Relaxed surfaces of W5N6 (P63/mcm)

Miller indices refer to the conventional cell with roughly a = 4.9 Å, c = 11.3 Å. A slab's termination, or an adsorbate's site, needn't be the most stable one. Unless it was free, the lattice is the bulk crystal's, which may come from another functional.

A (11-20) slab (36 N and 30 W atoms), relaxed in RPBE with the first 38 atoms held:
66
Lattice="8.5276 0 0 0 11.3242 0 0 0 21.3068" pbc="T T F"
N 0 1.394 6.323
N 2.802 1.429 6.339
N 5.725 1.429 6.339
N 2.802 4.233 6.339
N 5.725 4.233 6.339
N 0 4.268 6.323
W 4.264 2.831 6.931
W 1.439 8.493 6.903
W 4.264 8.493 6.893
W 7.089 8.493 6.903
W 1.592 0.105 7.042
W 6.935 0.105 7.042
W 1.402 2.831 6.99
W 7.126 2.831 6.99
W 1.592 5.557 7.042
W 6.935 5.557 7.042
N 0 7.138 7.598
N 0 9.848 7.598
N 2.886 7.12 7.654
N 5.642 7.12 7.654
N 2.886 9.866 7.654
N 5.642 9.866 7.654
N 4.264 1.511 8.635
N 4.264 4.151 8.635
N 1.415 1.493 8.667
N 7.113 1.493 8.667
N 1.415 4.169 8.667
N 7.113 4.169 8.667
W 0 8.493 9.299
W 2.851 8.493 9.323
W 5.676 8.493 9.323
W 2.885 0 9.403
W 5.642 0 9.403
W 2.885 5.662 9.403
W 5.642 5.662 9.403
W 0 2.831 9.508
W 2.851 2.831 9.483
W 5.676 2.831 9.483
N 1.42 9.849 10.127
N 7.107 9.849 10.128
N 1.42 7.151 10.162
N 4.264 7.171 10.193
N 7.108 7.151 10.162
N 4.264 9.808 10.172
N 2.875 1.486 11.147
N 5.654 1.486 11.147
N 2.873 4.222 11.126
N 5.655 4.222 11.126
N 0 1.529 11.162
W 1.604 11.241 11.747
W 6.923 11.241 11.747
W 1.414 5.753 11.782
W 7.112 5.754 11.781
W 1.412 8.518 11.823
W 7.116 8.518 11.824
W 1.377 2.932 11.889
W 4.264 2.875 11.893
W 7.152 2.933 11.889
W 4.264 8.476 11.889
N 2.82 9.931 12.438
N 5.709 9.93 12.439
N 2.702 7.154 12.531
N 5.825 7.154 12.531
N 0 10.006 12.453
N 0 4.386 12.577
N 0 7.189 12.554

A (11-20) slab with O added as an adsorbate (36 N, 1 O and 30 W atoms), relaxed in RPBE with the first 38 atoms held:
67
Lattice="8.5276 0 0 0 11.3242 0 0 0 21.3068" pbc="T T F"
N 0 1.394 6.323
N 2.802 1.429 6.339
N 5.725 1.429 6.339
N 2.802 4.233 6.339
N 5.725 4.233 6.339
N 0 4.268 6.323
W 4.264 2.831 6.931
W 1.439 8.493 6.903
W 4.264 8.493 6.893
W 7.089 8.493 6.903
W 1.592 0.105 7.042
W 6.935 0.105 7.042
W 1.402 2.831 6.99
W 7.126 2.831 6.99
W 1.592 5.557 7.042
W 6.935 5.557 7.042
N 0 7.138 7.598
N 0 9.848 7.598
N 2.886 7.12 7.654
N 5.642 7.12 7.654
N 2.886 9.866 7.654
N 5.642 9.866 7.654
N 4.264 1.511 8.635
N 4.264 4.151 8.635
N 1.415 1.493 8.667
N 7.113 1.493 8.667
N 1.415 4.169 8.667
N 7.113 4.169 8.667
W 0 8.493 9.299
W 2.851 8.493 9.323
W 5.676 8.493 9.323
W 2.885 0 9.403
W 5.642 0 9.403
W 2.885 5.662 9.403
W 5.642 5.662 9.403
W 0 2.831 9.508
W 2.851 2.831 9.483
W 5.676 2.831 9.483
N 1.417 9.849 10.125
N 7.109 9.849 10.126
N 1.413 7.151 10.158
N 4.264 7.174 10.195
N 7.114 7.151 10.158
N 4.264 9.807 10.174
N 8.526 1.475 11.088
N 2.882 1.498 11.186
N 5.645 1.498 11.187
N 2.86 4.211 11.179
N 5.665 4.211 11.179
W 1.595 11.251 11.736
W 6.93 11.251 11.738
W 1.322 2.904 11.848
W 7.204 2.904 11.849
W 1.421 5.768 11.754
W 7.103 5.768 11.754
W 1.409 8.526 11.822
W 7.116 8.526 11.822
W 4.263 8.479 11.886
W 4.263 2.866 12.052
N 2.811 9.942 12.436
N 5.714 9.942 12.437
N 8.526 4.406 12.542
N -0.001 7.198 12.54
N 2.699 7.157 12.525
N 5.826 7.156 12.525
N 8.527 10.003 12.454
O 4.253 2.951 13.794

A (11-20) slab with O added as an adsorbate (36 N, 1 O and 30 W atoms), relaxed in RPBE with the first 38 atoms held:
67
Lattice="8.5276 0 0 0 11.3242 0 0 0 21.3068" pbc="T T F"
N 0 1.394 6.323
N 2.802 1.429 6.339
N 5.725 1.429 6.339
N 2.802 4.233 6.339
N 5.725 4.233 6.339
N 0 4.268 6.323
W 4.264 2.831 6.931
W 1.439 8.493 6.903
W 4.264 8.493 6.893
W 7.089 8.493 6.903
W 1.592 0.105 7.042
W 6.935 0.105 7.042
W 1.402 2.831 6.99
W 7.126 2.831 6.99
W 1.592 5.557 7.042
W 6.935 5.557 7.042
N 0 7.138 7.598
N 0 9.848 7.598
N 2.886 7.12 7.654
N 5.642 7.12 7.654
N 2.886 9.866 7.654
N 5.642 9.866 7.654
N 4.264 1.511 8.635
N 4.264 4.151 8.635
N 1.415 1.493 8.667
N 7.113 1.493 8.667
N 1.415 4.169 8.667
N 7.113 4.169 8.667
W 0 8.493 9.299
W 2.851 8.493 9.323
W 5.676 8.493 9.323
W 2.885 0 9.403
W 5.642 0 9.403
W 2.885 5.662 9.403
W 5.642 5.662 9.403
W 0 2.831 9.508
W 2.851 2.831 9.483
W 5.676 2.831 9.483
N 7.067 9.806 10.118
N 1.417 9.855 10.129
N 7.11 7.149 10.164
N 1.413 7.155 10.162
N 4.259 7.173 10.195
N 4.265 9.81 10.177
N 2.868 1.487 11.136
N 5.629 1.481 11.093
N 2.88 4.245 11.122
N 5.688 4.218 11.137
N 0.032 1.541 11.183
W 1.626 11.257 11.709
W 1.401 5.765 11.768
W 7.093 5.76 11.788
W 1.411 8.526 11.833
W 7.104 8.524 11.803
W 4.241 2.87 11.87
W 7.106 2.879 11.929
W 1.378 2.981 11.879
W 4.245 8.47 11.89
W 6.936 11.272 12.029
N 2.808 9.935 12.45
N 8.503 10.061 12.436
N 2.699 7.169 12.528
N 5.809 7.154 12.516
N 5.689 9.92 12.482
N 8.525 4.399 12.562
N 8.526 7.213 12.558
O 6.997 1.299 13.337

A (11-20) slab with N added as an adsorbate (37 N and 30 W atoms), relaxed in RPBE with the first 38 atoms held:
67
Lattice="8.5276 0 0 0 11.3242 0 0 0 21.3068" pbc="T T F"
N 0 1.394 6.323
N 2.802 1.429 6.339
N 5.725 1.429 6.339
N 2.802 4.233 6.339
N 5.725 4.233 6.339
N 0 4.268 6.323
W 4.264 2.831 6.931
W 1.439 8.493 6.903
W 4.264 8.493 6.893
W 7.089 8.493 6.903
W 1.592 0.105 7.042
W 6.935 0.105 7.042
W 1.402 2.831 6.99
W 7.126 2.831 6.99
W 1.592 5.557 7.042
W 6.935 5.557 7.042
N 0 7.138 7.598
N 0 9.848 7.598
N 2.886 7.12 7.654
N 5.642 7.12 7.654
N 2.886 9.866 7.654
N 5.642 9.866 7.654
N 4.264 1.511 8.635
N 4.264 4.151 8.635
N 1.415 1.493 8.667
N 7.113 1.493 8.667
N 1.415 4.169 8.667
N 7.113 4.169 8.667
W 0 8.493 9.299
W 2.851 8.493 9.323
W 5.676 8.493 9.323
W 2.885 0 9.403
W 5.642 0 9.403
W 2.885 5.662 9.403
W 5.642 5.662 9.403
W 0 2.831 9.508
W 2.851 2.831 9.483
W 5.676 2.831 9.483
N 7.117 7.149 10.14
N 1.412 7.162 10.147
N 1.411 9.831 10.139
N 7.066 9.797 10.132
N 4.26 7.178 10.173
N 4.27 9.817 10.181
N 2.903 1.443 11.117
N 5.644 1.454 11.078
N 0.029 1.484 11.153
N 2.892 4.197 11.159
N 5.673 4.18 11.195
N 8.507 4.174 11.297
W 6.951 5.773 11.721
W 1.591 5.774 11.755
W 1.407 8.506 11.827
W 7.113 8.508 11.808
W 1.628 11.245 11.765
W 1.465 2.804 11.907
W 4.247 2.805 11.895
W 4.273 8.497 11.888
W 7.085 2.772 11.978
W 7.018 11.301 12.148
N 5.732 7.09 12.445
N 0.009 7.087 12.485
N 2.801 7.101 12.458
N 2.806 9.901 12.487
N 5.742 9.856 12.541
N 8.526 9.973 12.5
N 7.02 1.349 13.395
